Relaxed crystal structures

Bi (P-3m1), relaxed in r2SCAN+rVV10:
{"group": "P-3m1", "cell": {"a": 4.322, "c": 4.72}, "sites": [["Bi", "2d", "1/3", "2/3", 0.1828]]}

Bi (Cmce), relaxed in r2SCAN+rVV10:
{"group": "Cmce", "cell": {"a": 4.515, "b": 12.633, "c": 4.977}, "sites": [["Bi", "8f", 0, 0.1187, 0.0419]]}

Bi (R-3), relaxed in r2SCAN+rVV10:
{"group": "R-3", "cell": {"a": 11.169, "c": 6.169}, "sites": [["Bi", "18f", 0.233, 0.2045, 0.263]]}

Bi (R-3c), relaxed in PBEsol:
{"group": "R-3c", "cell": {"a": 10.638, "c": 5.73}, "sites": [["Bi", "18e", 0.1789, 0, 0.25]]}

Bi (R-3c), no spin, relaxed in r2SCAN+rVV10:
{"group": "R-3c", "cell": {"a": 10.755, "c": 5.778}, "sites": [["Bi", "18e", 0.175, 0, 0.25]]}

Bi (I41/a), relaxed in r2SCAN+rVV10:
{"group": "I4_1/a", "origin": 2, "cell": {"a": 9.661, "c": 6.349}, "sites": [["Bi", "16f", 0.0763, 0.0845, 0.8344]]}

Bi (P-3c1), relaxed in r2SCAN+rVV10:
{"group": "P-3c1", "cell": {"a": 11.547, "c": 9.523}, "sites": [["Bi", "4d", "1/3", "2/3", 0.1012], ["Bi", "12g", 0.1827, 0.2503, 0.0838], ["Bi", "12g", 0.4865, 0.1023, 0.0897]]}

Bi (P63mc), relaxed in r2SCAN+rVV10:
{"group": "P6_3mc", "cell": {"a": 4.387, "c": 8.898}, "sites": [["Bi", "2a", 0, 0, 0], ["Bi", "2b", "1/3", "2/3", 0.1906]]}
